Relaxed structures from a DFT study of Co at the Σ11 (113)[1-10] symmetric tilt grain boundary in fcc Ir

They can include metastable forms and reference structures, such as a clean host or a free molecule. Learned potentials proposed many of the starting structures, and made any amorphous part.

A periodic cell (CoIr107, net moment 2.6 μB), relaxed in r2SCAN:
108
Lattice="11.5349 0 0 0 11.5349 0 0 0 11.5349" pbc="T T T"
Ir 3.857 0 0.001
Co 7.689 0 0
Ir 11.522 -0.001 -0.001
Ir 1.922 1.922 0
Ir 5.78 1.909 0
Ir 9.599 1.909 0
Ir 0 3.845 0
Ir 3.844 3.845 0
Ir 7.689 3.832 0
Ir 1.922 5.767 0
Ir 5.768 5.767 0
Ir 9.611 5.767 0
Ir 0 7.689 0.001
Ir 3.844 7.689 0
Ir 7.69 7.703 0
Ir 1.922 9.612 0
Ir 5.78 9.626 0
Ir 9.599 9.626 0.001
Ir 1.922 0 1.922
Ir 5.779 0 1.911
Ir 9.6 0 1.91
Ir 3.848 1.921 1.922
Ir 7.689 1.909 1.91
Ir 11.532 1.921 1.922
Ir 1.922 3.845 1.924
Ir 5.768 3.842 1.922
Ir 9.611 3.841 1.922
Ir -0.001 5.767 1.924
Ir 3.845 5.768 1.924
Ir 7.69 5.767 1.922
Ir 1.922 7.69 1.924
Ir 5.768 7.693 1.922
Ir 9.612 7.692 1.922
Ir 3.848 9.613 1.922
Ir 7.69 9.625 1.91
Ir 11.531 9.613 1.922
Ir 0 0 3.846
Ir 3.844 0 3.846
Ir 7.689 0 3.833
Ir 1.922 1.923 3.845
Ir 5.768 1.922 3.842
Ir 9.611 1.921 3.842
Ir 3.846 3.844 3.844
Ir 7.689 3.846 3.846
Ir 11.533 3.843 3.844
Ir 1.922 5.767 3.846
Ir 5.765 5.767 3.845
Ir 9.614 5.767 3.845
Ir 3.846 7.691 3.844
Ir 7.69 7.689 3.845
Ir 11.533 7.691 3.844
Ir 1.922 9.611 3.845
Ir 5.768 9.613 3.842
Ir 9.611 9.613 3.842
Ir 1.922 0 5.768
Ir 5.768 0 5.767
Ir 9.611 0 5.768
Ir 0 1.923 5.768
Ir 3.844 1.923 5.768
Ir 7.69 1.922 5.768
Ir 1.922 3.845 5.768
Ir 5.766 3.845 5.768
Ir 9.614 3.845 5.768
Ir 0 5.767 5.767
Ir 3.844 5.767 5.768
Ir 7.689 5.767 5.768
Ir 1.922 7.689 5.768
Ir 5.765 7.689 5.768
Ir 9.614 7.689 5.768
Ir 0 9.611 5.768
Ir 3.844 9.611 5.767
Ir 7.689 9.613 5.768
Ir 0 0 7.689
Ir 3.844 0 7.689
Ir 7.69 0 7.702
Ir 1.922 1.923 7.69
Ir 5.768 1.921 7.693
Ir 9.611 1.921 7.693
Ir 3.846 3.843 7.691
Ir 7.689 3.845 7.69
Ir 11.533 3.843 7.691
Ir 1.922 5.767 7.689
Ir 5.766 5.767 7.69
Ir 9.614 5.767 7.69
Ir 3.846 7.691 7.691
Ir 7.69 7.689 7.689
Ir 11.533 7.691 7.691
Ir 1.922 9.611 7.69
Ir 5.768 9.613 7.693
Ir 9.611 9.612 7.693
Ir 1.922 0 9.613
Ir 5.779 0 9.625
Ir 9.6 0 9.625
Ir 3.848 1.921 9.613
Ir 7.689 1.909 9.625
Ir 11.532 1.921 9.613
Ir 1.922 3.845 9.611
Ir 5.767 3.842 9.613
Ir 9.611 3.841 9.613
Ir -0.001 5.767 9.611
Ir 3.845 5.767 9.611
Ir 7.689 5.767 9.613
Ir 1.922 7.69 9.611
Ir 5.768 7.693 9.614
Ir 9.611 7.693 9.613
Ir 3.847 9.613 9.613
Ir 7.69 9.625 9.625
Ir 11.531 9.613 9.614

A periodic cell (CoIr108), relaxed in r2SCAN:
109
Lattice="11.5349 0 0 0 11.5349 0 0 0 11.5349" pbc="T T T"
Ir 0.015 0.016 0.015
Ir 3.828 0.018 0.015
Ir 0.015 3.83 0.014
Ir 3.827 3.828 0.015
Ir 7.688 7.691 0.002
Co 1.922 1.923 1.921
Ir 4.155 1.923 1.923
Ir 7.689 1.923 1.921
Ir 11.223 1.923 1.919
Ir 5.793 3.887 1.921
Ir 9.586 3.886 1.921
Ir 1.921 4.156 1.921
Ir 3.884 5.794 1.921
Ir 7.689 5.771 1.921
Ir 11.493 5.795 1.921
Ir 1.921 7.69 1.921
Ir 5.768 7.69 1.92
Ir 9.609 7.691 1.922
Ir 3.884 9.586 1.921
Ir 7.688 9.61 1.921
Ir 11.493 9.588 1.921
Ir 1.921 11.225 1.921
Ir 5.792 11.495 1.921
Ir 9.584 11.494 1.921
Ir 0.015 0.018 3.827
Ir 3.827 0.016 3.828
Ir 0.015 3.829 3.827
Ir 3.827 3.83 3.827
Ir 5.777 5.778 3.847
Ir 9.601 5.777 3.847
Ir 7.689 7.69 3.841
Ir 5.777 9.602 3.847
Ir 9.601 9.603 3.847
Ir 5.794 1.923 3.884
Ir 9.585 1.923 3.883
Ir 7.689 3.855 3.855
Ir 1.921 5.794 3.884
Ir 3.854 7.69 3.855
Ir 11.524 7.691 3.854
Ir 1.921 9.585 3.883
Ir 7.689 11.525 3.855
Ir 1.923 1.923 4.153
Ir 3.885 1.922 5.793
Ir 7.689 1.923 5.769
Ir 11.494 1.923 5.793
Ir 5.777 3.849 5.777
Ir 9.6 3.85 5.776
Ir 1.921 3.886 5.793
Ir 3.848 5.779 5.777
Ir 7.689 5.77 5.767
Ir 11.528 5.779 5.777
Ir 1.92 7.69 5.769
Ir 5.768 7.69 5.768
Ir 9.609 7.69 5.768
Ir 3.847 9.602 5.777
Ir 7.689 9.612 5.767
Ir 11.53 9.603 5.776
Ir 1.921 11.495 5.792
Ir 5.776 11.531 5.776
Ir 9.601 11.531 5.777
Ir 7.689 0.003 7.688
Ir 1.921 1.923 7.688
Ir 5.769 1.923 7.689
Ir 9.609 1.923 7.688
Ir 7.689 3.843 7.689
Ir 3.854 3.855 7.689
Ir 11.523 3.856 7.688
Ir 1.922 5.77 7.688
Ir 5.767 5.769 7.689
Ir 9.61 5.769 7.688
Ir 0.001 7.691 7.688
Ir 3.841 7.69 7.689
Ir 7.689 7.691 7.689
Ir 1.921 9.611 7.689
Ir 5.767 9.612 7.689
Ir 9.61 9.611 7.688
Ir 3.854 11.525 7.689
Ir 11.523 11.526 7.688
Ir 3.883 1.923 9.584
Ir 7.688 1.923 9.607
Ir 11.493 1.924 9.584
Ir 5.776 3.85 9.6
Ir 9.601 3.85 9.601
Ir 1.921 3.886 9.585
Ir 3.848 5.778 9.601
Ir 7.688 5.769 9.61
Ir 11.53 5.779 9.6
Ir 1.922 7.691 9.608
Ir 5.768 7.69 9.609
Ir 9.61 7.691 9.609
Ir 3.849 9.602 9.6
Ir 7.688 9.611 9.61
Ir 11.53 9.602 9.6
Ir 1.921 11.495 9.584
Ir 5.777 11.531 9.601
Ir 9.601 11.531 9.6
Ir 1.919 1.923 11.224
Ir 5.793 1.923 11.494
Ir 9.584 1.923 11.493
Ir 7.688 3.856 11.522
Ir 1.922 5.795 11.494
Ir 5.777 5.778 11.53
Ir 9.601 5.779 11.53
Ir 3.853 7.69 11.523
Ir 11.523 7.691 11.522
Ir 1.921 9.587 11.493
Ir 5.776 9.603 11.53
Ir 9.601 9.603 11.53
Ir 7.688 11.526 11.522

A periodic cell (CoIr153, net moment 2.4 μB), relaxed in r2SCAN with the first 21 atoms held:
154
Lattice="9.5158 -4.5086 0 0 9.0173 0 0 0 25.7641" pbc="T T T"
Ir 7.477 -2.276 0
Ir 0.68 2.233 0
Ir 3.399 2.233 0
Ir 6.117 2.233 0
Ir 8.836 2.233 0
Ir 2.039 6.741 0
Ir 4.758 6.741 0
Ir 2.039 0.203 1.291
Ir 4.758 0.203 1.291
Ir 7.477 0.203 1.291
Ir 0.68 4.712 1.291
Ir 3.399 4.712 1.291
Ir 6.117 4.712 1.291
Ir 8.836 4.712 1.291
Ir 2.039 0.203 24.473
Ir 4.758 0.203 24.473
Ir 7.477 0.203 24.473
Ir 0.68 4.712 24.473
Ir 3.399 4.712 24.473
Ir 6.117 4.712 24.473
Ir 8.836 4.712 24.473
Ir 6.121 -1.838 2.347
Ir 8.839 -1.839 2.344
Ir 2.042 2.669 2.344
Ir 4.761 2.669 2.344
Ir 7.478 2.67 2.347
Ir 0.682 7.178 2.344
Ir 3.401 7.178 2.344
Ir 0.679 0.619 3.558
Ir 3.397 0.619 3.559
Ir 6.116 0.62 3.56
Ir 8.835 0.62 3.559
Ir 2.038 5.128 3.56
Ir 4.757 5.128 3.559
Ir 7.476 5.128 3.559
Ir 4.758 -1.438 4.698
Ir 7.48 -1.437 4.703
Ir 0.68 3.072 4.697
Ir 3.396 3.072 4.697
Ir 6.112 3.072 4.704
Ir 8.836 3.071 4.698
Ir 2.039 7.58 4.699
Ir 8.84 -3.483 5.867
Ir 2.041 1.026 5.87
Ir 4.757 1.025 5.867
Ir 7.478 1.025 5.869
Ir 0.682 5.533 5.87
Ir 3.399 5.533 5.871
Ir 6.119 5.534 5.869
Ir 3.398 -1.026 7.021
Ir 6.117 -1.025 7.022
Ir 8.834 -1.025 7.02
Ir 2.038 3.486 7.027
Ir 4.758 3.483 7.019
Ir 7.475 3.483 7.021
Ir 0.678 7.991 7.021
Ir 7.481 -3.076 8.194
Ir 0.685 1.442 8.193
Ir 3.396 1.442 8.193
Ir 6.115 1.433 8.194
Ir 8.84 1.437 8.193
Ir 2.041 5.949 8.207
Ir 4.757 5.945 8.194
Ir 2.04 -0.626 9.334
Ir 4.756 -0.616 9.327
Ir 7.483 -0.616 9.328
Ir 0.695 3.893 9.34
Ir 3.386 3.893 9.34
Ir 6.114 3.892 9.329
Ir 8.841 3.892 9.328
Ir 6.113 -2.668 10.542
Ir 8.846 -2.657 10.543
Ir 7.478 1.84 10.541
Ir 4.745 1.851 10.542
Ir 2.038 1.858 10.553
Ir 0.686 6.338 10.552
Ir 3.388 6.339 10.551
Ir 0.679 -0.197 11.594
Ir 3.399 -0.198 11.595
Ir 6.117 -0.199 11.589
Ir 8.849 -0.206 11.587
Co 2.039 4.305 11.589
Ir 4.745 4.303 11.588
Ir 7.477 4.31 11.589
Ir 4.757 -2.239 12.873
Ir 7.48 -2.231 12.879
Ir 0.68 2.293 12.87
Ir 3.404 2.293 12.87
Ir 6.12 2.278 12.879
Ir 8.843 2.269 12.873
Ir 2.042 6.786 12.883
Ir 2.041 4.319 14.12
Ir 0.681 -0.204 14.17
Ir 3.403 -0.204 14.171
Ir 6.117 -0.204 14.169
Ir 8.843 -0.202 14.163
Ir 4.757 4.306 14.162
Ir 7.482 4.305 14.169
Ir 6.119 -2.669 15.219
Ir 8.839 -2.668 15.219
Ir 2.039 1.849 15.196
Ir 4.756 1.841 15.219
Ir 7.477 1.839 15.219
Ir 0.684 6.348 15.213
Ir 3.395 6.348 15.213
Ir 2.041 -0.619 16.435
Ir 4.76 -0.617 16.435
Ir 7.479 -0.616 16.431
Ir 0.686 3.891 16.427
Ir 3.397 3.892 16.426
Ir 6.119 3.892 16.432
Ir 8.838 3.891 16.435
Ir 7.478 -3.07 17.572
Ir 0.682 1.439 17.57
Ir 3.396 1.438 17.569
Ir 6.117 1.439 17.572
Ir 8.838 1.439 17.57
Ir 2.039 5.947 17.57
Ir 4.757 5.947 17.57
Ir 3.4 -1.024 18.743
Ir 6.119 -1.025 18.743
Ir 8.84 -1.023 18.736
Ir 2.04 3.485 18.738
Ir 4.755 3.485 18.736
Ir 7.477 3.484 18.743
Ir 0.68 7.993 18.743
Ir 8.839 -3.482 19.894
Ir 2.041 1.026 19.894
Ir 4.759 1.026 19.894
Ir 7.478 1.026 19.894
Ir 0.682 5.535 19.895
Ir 3.4 5.535 19.895
Ir 6.119 5.534 19.894
Ir 4.76 -1.438 21.066
Ir 7.481 -1.437 21.064
Ir 0.682 3.071 21.065
Ir 3.401 3.071 21.065
Ir 6.119 3.071 21.064
Ir 8.838 3.07 21.066
Ir 2.041 7.58 21.067
Ir 0.681 0.619 22.204
Ir 3.4 0.619 22.204
Ir 6.118 0.619 22.203
Ir 8.837 0.619 22.204
Ir 2.04 5.128 22.204
Ir 4.759 5.128 22.204
Ir 7.478 5.128 22.203
Ir 6.12 -1.839 23.421
Ir 8.838 -1.838 23.42
Ir 2.041 2.671 23.419
Ir 4.76 2.67 23.419
Ir 7.479 2.67 23.421
Ir 0.681 7.179 23.42
Ir 3.401 7.179 23.42

A periodic cell (CoIr153, net moment 2.4 μB), relaxed in r2SCAN with the first 21 atoms held:
154
Lattice="9.5158 -4.5086 0 0 9.0173 0 0 0 25.7641" pbc="T T T"
Ir 7.477 -2.276 0
Ir 0.68 2.233 0
Ir 3.399 2.233 0
Ir 6.117 2.233 0
Ir 8.836 2.233 0
Ir 2.039 6.741 0
Ir 4.758 6.741 0
Ir 2.039 0.203 1.291
Ir 4.758 0.203 1.291
Ir 7.477 0.203 1.291
Ir 0.68 4.712 1.291
Ir 3.399 4.712 1.291
Ir 6.117 4.712 1.291
Ir 8.836 4.712 1.291
Ir 2.039 0.203 24.473
Ir 4.758 0.203 24.473
Ir 7.477 0.203 24.473
Ir 0.68 4.712 24.473
Ir 3.399 4.712 24.473
Ir 6.117 4.712 24.473
Ir 8.836 4.712 24.473
Ir 6.12 -1.839 2.344
Ir 2.042 2.669 2.342
Ir 4.759 2.669 2.342
Ir 7.475 2.67 2.35
Ir 0.681 7.178 2.344
Ir 3.401 7.178 2.344
Ir 8.842 -1.839 2.35
Ir 0.679 0.62 3.557
Ir 3.398 0.62 3.56
Ir 6.115 0.62 3.557
Ir 8.834 0.62 3.559
Ir 2.038 5.128 3.56
Ir 4.757 5.128 3.56
Ir 7.476 5.129 3.558
Ir 4.758 -1.438 4.697
Ir 7.476 -1.438 4.696
Ir 0.679 3.073 4.696
Ir 3.398 3.074 4.698
Ir 6.116 3.072 4.696
Ir 8.835 3.071 4.696
Ir 2.038 7.58 4.697
Ir 8.84 -3.487 5.871
Ir 2.044 1.03 5.867
Ir 4.756 1.031 5.867
Ir 7.475 1.021 5.872
Ir 0.683 5.534 5.87
Ir 3.4 5.535 5.879
Ir 6.118 5.533 5.87
Ir 3.397 -1.027 7.019
Ir 6.114 -1.021 7.016
Ir 8.839 -1.022 7.018
Ir 2.046 3.486 7.031
Ir 4.749 3.487 7.03
Ir 7.472 3.486 7.018
Ir 0.681 7.997 7.015
Ir 7.475 -3.07 8.187
Ir 0.691 1.448 8.188
Ir 6.109 1.448 8.188
Ir 8.841 1.439 8.187
Ir 3.4 1.455 8.199
Ir 2.052 5.933 8.196
Ir 4.748 5.933 8.196
Ir 2.04 -0.617 9.321
Ir 4.76 -0.617 9.322
Ir 7.474 -0.616 9.323
Ir 0.698 3.893 9.322
Co 3.4 3.888 9.316
Ir 6.103 3.893 9.322
Ir 8.842 3.892 9.323
Ir 6.105 -2.677 10.533
Ir 8.836 -2.664 10.535
Ir 7.474 1.844 10.534
Ir 2.044 1.856 10.527
Ir 4.75 1.856 10.528
Ir 0.689 6.341 10.534
Ir 3.398 6.34 10.527
Ir 0.682 -0.199 11.587
Ir 3.398 -0.195 11.584
Ir 6.115 -0.199 11.587
Ir 8.837 -0.201 11.586
Ir 2.06 4.306 11.566
Ir 4.738 4.308 11.566
Ir 7.476 4.308 11.586
Ir 4.758 -2.23 12.876
Ir 7.476 -2.223 12.868
Ir 0.68 2.282 12.873
Ir 3.401 2.277 12.858
Ir 6.122 2.283 12.873
Ir 8.843 2.284 12.868
Ir 2.045 6.786 12.876
Ir 0.682 -0.202 14.167
Ir 3.401 -0.206 14.166
Ir 6.12 -0.202 14.167
Ir 8.84 -0.202 14.166
Ir 2.042 4.303 14.16
Ir 4.76 4.303 14.159
Ir 7.478 4.307 14.166
Ir 6.118 -2.67 15.218
Ir 8.836 -2.67 15.217
Ir 2.039 1.84 15.214
Ir 4.76 1.84 15.214
Ir 7.478 1.839 15.216
Ir 0.681 6.348 15.218
Ir 3.399 6.348 15.215
Ir 2.041 -0.618 16.433
Ir 4.76 -0.618 16.433
Ir 7.478 -0.618 16.433
Ir 0.681 3.89 16.433
Ir 3.4 3.894 16.423
Ir 6.119 3.89 16.432
Ir 8.838 3.89 16.434
Ir 7.477 -3.07 17.571
Ir 0.681 1.439 17.571
Ir 3.399 1.44 17.57
Ir 6.117 1.439 17.57
Ir 8.836 1.438 17.571
Ir 2.04 5.947 17.571
Ir 4.758 5.947 17.571
Ir 3.399 -1.024 18.743
Ir 6.118 -1.025 18.743
Ir 8.837 -1.025 18.742
Ir 2.041 3.484 18.741
Ir 4.757 3.484 18.74
Ir 7.477 3.484 18.742
Ir 0.681 7.992 18.743
Ir 8.838 -3.483 19.894
Ir 2.041 1.026 19.894
Ir 4.76 1.026 19.894
Ir 7.478 1.026 19.894
Ir 0.682 5.534 19.894
Ir 3.4 5.535 19.894
Ir 6.119 5.534 19.894
Ir 4.761 -1.438 21.066
Ir 7.479 -1.437 21.066
Ir 0.682 3.071 21.066
Ir 3.401 3.071 21.066
Ir 6.12 3.071 21.066
Ir 8.838 3.071 21.066
Ir 2.041 7.579 21.066
Ir 0.68 0.619 22.204
Ir 3.4 0.619 22.204
Ir 6.118 0.619 22.204
Ir 8.837 0.619 22.204
Ir 2.041 5.128 22.205
Ir 4.759 5.128 22.204
Ir 7.478 5.128 22.204
Ir 6.119 -1.838 23.419
Ir 8.839 -1.838 23.42
Ir 2.041 2.67 23.42
Ir 4.76 2.67 23.419
Ir 7.479 2.67 23.42
Ir 0.682 7.179 23.418
Ir 3.401 7.179 23.42

A periodic cell (CoIr153, net moment 2.4 μB), relaxed in r2SCAN with the first 21 atoms held:
154
Lattice="9.5158 -4.5086 0 0 9.0173 0 0 0 25.7641" pbc="T T T"
Ir 7.477 -2.276 0
Ir 0.68 2.233 0
Ir 3.399 2.233 0
Ir 6.117 2.233 0
Ir 8.836 2.233 0
Ir 2.039 6.741 0
Ir 4.758 6.741 0
Ir 2.039 0.203 1.291
Ir 4.758 0.203 1.291
Ir 7.477 0.203 1.291
Ir 0.68 4.712 1.291
Ir 3.399 4.712 1.291
Ir 6.117 4.712 1.291
Ir 8.836 4.712 1.291
Ir 2.039 0.203 24.473
Ir 4.758 0.203 24.473
Ir 7.477 0.203 24.473
Ir 0.68 4.712 24.473
Ir 3.399 4.712 24.473
Ir 6.117 4.712 24.473
Ir 8.836 4.712 24.473
Ir 6.12 -1.839 2.344
Ir 8.839 -1.838 2.343
Ir 2.042 2.669 2.344
Ir 4.761 2.67 2.344
Ir 7.48 2.67 2.344
Ir 0.683 7.178 2.342
Ir 3.401 7.178 2.342
Ir 0.678 0.62 3.557
Ir 3.397 0.62 3.558
Ir 6.113 0.62 3.562
Ir 8.835 0.619 3.559
Ir 2.038 5.128 3.559
Ir 4.757 5.128 3.559
Ir 7.48 5.129 3.562
Ir 4.756 -1.437 4.694
Ir 7.475 -1.437 4.695
Ir 0.68 3.071 4.698
Ir 3.398 3.071 4.698
Ir 6.118 3.072 4.695
Ir 8.837 3.071 4.695
Ir 2.038 7.581 4.698
Ir 8.836 -3.483 5.865
Ir 2.041 1.026 5.869
Ir 4.762 1.025 5.865
Ir 7.479 1.025 5.866
Ir 0.681 5.534 5.867
Ir 3.401 5.533 5.868
Ir 6.119 5.534 5.867
Ir 3.396 -1.02 7.017
Ir 6.114 -1.029 7.025
Ir 8.834 -1.026 7.02
Ir 2.038 3.487 7.027
Ir 4.758 3.482 7.019
Ir 7.478 3.48 7.025
Ir 0.68 7.997 7.017
Ir 7.482 -3.069 8.19
Ir 0.69 1.443 8.199
Ir 3.392 1.442 8.197
Ir 6.115 1.439 8.19
Ir 8.841 1.439 8.189
Ir 2.041 5.949 8.191
Ir 4.756 5.947 8.19
Ir 2.041 -0.606 9.331
Ir 4.746 -0.609 9.33
Ir 7.48 -0.617 9.327
Ir 0.69 3.877 9.33
Ir 3.391 3.876 9.331
Ir 6.118 3.89 9.327
Ir 8.851 3.899 9.331
Ir 6.111 -2.667 10.541
Ir 8.855 -2.667 10.539
Co 2.038 1.841 10.529
Ir 4.736 1.842 10.539
Ir 7.48 1.842 10.541
Ir 0.678 6.352 10.541
Ir 3.397 6.352 10.542
Ir 0.695 -0.176 11.581
Ir 3.384 -0.178 11.581
Ir 6.113 -0.198 11.588
Ir 8.847 -0.21 11.585
Ir 2.039 4.284 11.574
Ir 4.747 4.298 11.585
Ir 7.481 4.311 11.588
Ir 4.755 -2.229 12.881
Ir 7.485 -2.23 12.877
Ir 0.691 2.279 12.87
Ir 3.392 2.279 12.869
Ir 6.115 2.278 12.877
Ir 8.845 2.279 12.881
Ir 2.042 6.785 12.876
Ir 0.684 -0.198 14.162
Ir 3.399 -0.198 14.162
Ir 6.119 -0.201 14.166
Ir 8.838 -0.196 14.164
Ir 2.041 4.294 14.162
Ir 4.761 4.313 14.164
Ir 7.481 4.308 14.166
Ir 6.117 -2.669 15.219
Ir 8.836 -2.667 15.221
Ir 2.04 1.841 15.216
Ir 4.759 1.842 15.22
Ir 7.478 1.84 15.218
Ir 0.682 6.351 15.216
Ir 3.398 6.35 15.216
Ir 2.041 -0.618 16.434
Ir 4.758 -0.618 16.433
Ir 7.477 -0.617 16.433
Ir 0.681 3.891 16.434
Ir 3.4 3.891 16.434
Ir 6.12 3.891 16.433
Ir 8.84 3.89 16.433
Ir 7.479 -3.069 17.568
Ir 0.681 1.439 17.573
Ir 3.398 1.439 17.572
Ir 6.115 1.44 17.568
Ir 8.837 1.439 17.572
Ir 2.04 5.947 17.572
Ir 4.758 5.948 17.572
Ir 3.399 -1.024 18.744
Ir 6.118 -1.024 18.743
Ir 8.837 -1.024 18.743
Ir 2.04 3.485 18.742
Ir 4.759 3.485 18.743
Ir 7.477 3.485 18.743
Ir 0.681 7.993 18.743
Ir 8.838 -3.483 19.895
Ir 2.041 1.026 19.896
Ir 4.76 1.026 19.895
Ir 7.478 1.026 19.894
Ir 0.681 5.534 19.895
Ir 3.401 5.534 19.895
Ir 6.12 5.535 19.894
Ir 4.761 -1.438 21.066
Ir 7.479 -1.437 21.066
Ir 0.682 3.071 21.066
Ir 3.401 3.071 21.066
Ir 6.12 3.071 21.066
Ir 8.838 3.071 21.066
Ir 2.041 7.579 21.066
Ir 0.68 0.619 22.205
Ir 3.4 0.619 22.205
Ir 6.118 0.62 22.204
Ir 8.837 0.619 22.205
Ir 2.04 5.128 22.205
Ir 4.758 5.128 22.205
Ir 7.478 5.128 22.204
Ir 6.119 -1.838 23.42
Ir 8.838 -1.838 23.42
Ir 2.041 2.67 23.42
Ir 4.76 2.67 23.42
Ir 7.479 2.67 23.421
Ir 0.682 7.179 23.42
Ir 3.4 7.179 23.42

A periodic cell (CoIr153, net moment 2.3 μB), relaxed in r2SCAN with the first 21 atoms held:
154
Lattice="9.5158 -4.5086 0 0 9.0173 0 0 0 25.7641" pbc="T T T"
Ir 7.477 -2.276 0
Ir 0.68 2.233 0
Ir 3.399 2.233 0
Ir 6.117 2.233 0
Ir 8.836 2.233 0
Ir 2.039 6.741 0
Ir 4.758 6.741 0
Ir 2.039 0.203 1.291
Ir 4.758 0.203 1.291
Ir 7.477 0.203 1.291
Ir 0.68 4.712 1.291
Ir 3.399 4.712 1.291
Ir 6.117 4.712 1.291
Ir 8.836 4.712 1.291
Ir 2.039 0.203 24.473
Ir 4.758 0.203 24.473
Ir 7.477 0.203 24.473
Ir 0.68 4.712 24.473
Ir 3.399 4.712 24.473
Ir 6.117 4.712 24.473
Ir 8.836 4.712 24.473
Ir 6.12 -1.839 2.344
Ir 8.838 -1.838 2.346
Ir 2.042 2.67 2.343
Ir 4.761 2.67 2.344
Ir 7.479 2.671 2.345
Ir 0.682 7.178 2.344
Ir 3.401 7.178 2.343
Ir 0.679 0.621 3.559
Ir 3.397 0.62 3.558
Ir 6.116 0.621 3.558
Ir 8.834 0.621 3.56
Ir 2.038 5.129 3.559
Ir 4.757 5.129 3.558
Ir 7.477 5.129 3.559
Ir 4.757 -1.437 4.696
Ir 7.476 -1.436 4.698
Ir 0.679 3.073 4.697
Ir 3.398 3.072 4.698
Ir 6.116 3.073 4.698
Ir 8.835 3.073 4.698
Ir 2.039 7.581 4.696
Ir 8.841 -3.482 5.872
Ir 2.041 1.027 5.867
Ir 4.759 1.026 5.867
Ir 7.475 1.027 5.873
Ir 0.681 5.535 5.867
Ir 3.4 5.534 5.868
Ir 6.119 5.534 5.867
Ir 3.398 -1.022 7.02
Ir 6.115 -1.024 7.017
Ir 8.834 -1.024 7.022
Ir 2.038 3.484 7.021
Ir 4.757 3.485 7.021
Ir 7.477 3.485 7.021
Ir 0.68 7.994 7.017
Ir 7.478 -3.072 8.19
Ir 0.68 1.44 8.189
Ir 3.4 1.441 8.192
Ir 6.121 1.439 8.187
Ir 8.838 1.437 8.189
Ir 2.04 5.947 8.189
Ir 4.76 5.947 8.19
Ir 2.046 -0.614 9.33
Ir 4.755 -0.614 9.33
Ir 7.473 -0.621 9.333
Ir 0.684 3.892 9.331
Ir 3.4 3.888 9.338
Ir 6.116 3.891 9.331
Ir 8.843 3.887 9.333
Ir 6.116 -2.662 10.538
Ir 8.84 -2.663 10.541
Ir 7.469 1.845 10.541
Ir 3.397 6.345 10.543
Ir 0.678 6.355 10.537
Ir 2.046 1.845 10.559
Ir 4.75 1.845 10.558
Ir 0.689 -0.191 11.594
Ir 3.398 -0.188 11.605
Ir 6.107 -0.191 11.594
Ir 8.839 -0.2 11.593
Ir 2.05 4.306 11.599
Ir 4.747 4.305 11.6
Ir 7.475 4.308 11.593
Ir 4.771 -2.237 12.88
Ir 7.482 -2.232 12.881
Ir 0.687 2.289 12.88
Co 3.402 2.278 12.882
Ir 6.117 2.288 12.88
Ir 8.837 2.276 12.88
Ir 2.032 6.781 12.88
Ir 0.693 -0.195 14.169
Ir 3.401 -0.194 14.159
Ir 6.111 -0.194 14.17
Ir 8.841 -0.204 14.171
Ir 2.053 4.301 14.163
Ir 4.749 4.302 14.163
Ir 7.477 4.305 14.171
Ir 6.118 -2.665 15.225
Ir 8.842 -2.666 15.221
Ir 2.047 1.843 15.204
Ir 4.751 1.842 15.203
Ir 7.472 1.843 15.221
Ir 3.399 6.341 15.22
Ir 0.68 6.352 15.224
Ir 2.046 -0.615 16.433
Ir 4.755 -0.615 16.433
Ir 7.474 -0.622 16.43
Ir 0.685 3.891 16.432
Ir 3.4 3.886 16.425
Ir 6.116 3.89 16.432
Ir 8.843 3.886 16.43
Ir 7.477 -3.072 17.574
Ir 0.678 1.439 17.575
Ir 3.399 1.439 17.571
Ir 6.119 1.439 17.575
Ir 8.836 1.436 17.573
Ir 2.039 5.946 17.573
Ir 4.758 5.946 17.573
Ir 3.4 -1.024 18.743
Ir 6.117 -1.025 18.747
Ir 8.836 -1.025 18.742
Ir 2.04 3.483 18.742
Ir 4.759 3.483 18.742
Ir 7.479 3.484 18.742
Ir 0.682 7.992 18.746
Ir 8.841 -3.483 19.89
Ir 2.042 1.025 19.896
Ir 4.759 1.026 19.896
Ir 7.475 1.026 19.891
Ir 0.681 5.534 19.896
Ir 3.4 5.533 19.895
Ir 6.12 5.533 19.895
Ir 4.76 -1.438 21.067
Ir 7.479 -1.438 21.065
Ir 0.682 3.071 21.067
Ir 3.401 3.07 21.066
Ir 6.119 3.071 21.066
Ir 8.838 3.071 21.066
Ir 2.042 7.579 21.068
Ir 0.68 0.619 22.205
Ir 3.4 0.619 22.206
Ir 6.118 0.619 22.205
Ir 8.836 0.619 22.204
Ir 2.04 5.127 22.204
Ir 4.759 5.127 22.205
Ir 7.479 5.128 22.204
Ir 6.12 -1.839 23.419
Ir 8.839 -1.838 23.419
Ir 2.041 2.67 23.42
Ir 4.76 2.67 23.42
Ir 7.478 2.67 23.419
Ir 0.681 7.178 23.42
Ir 3.401 7.178 23.42
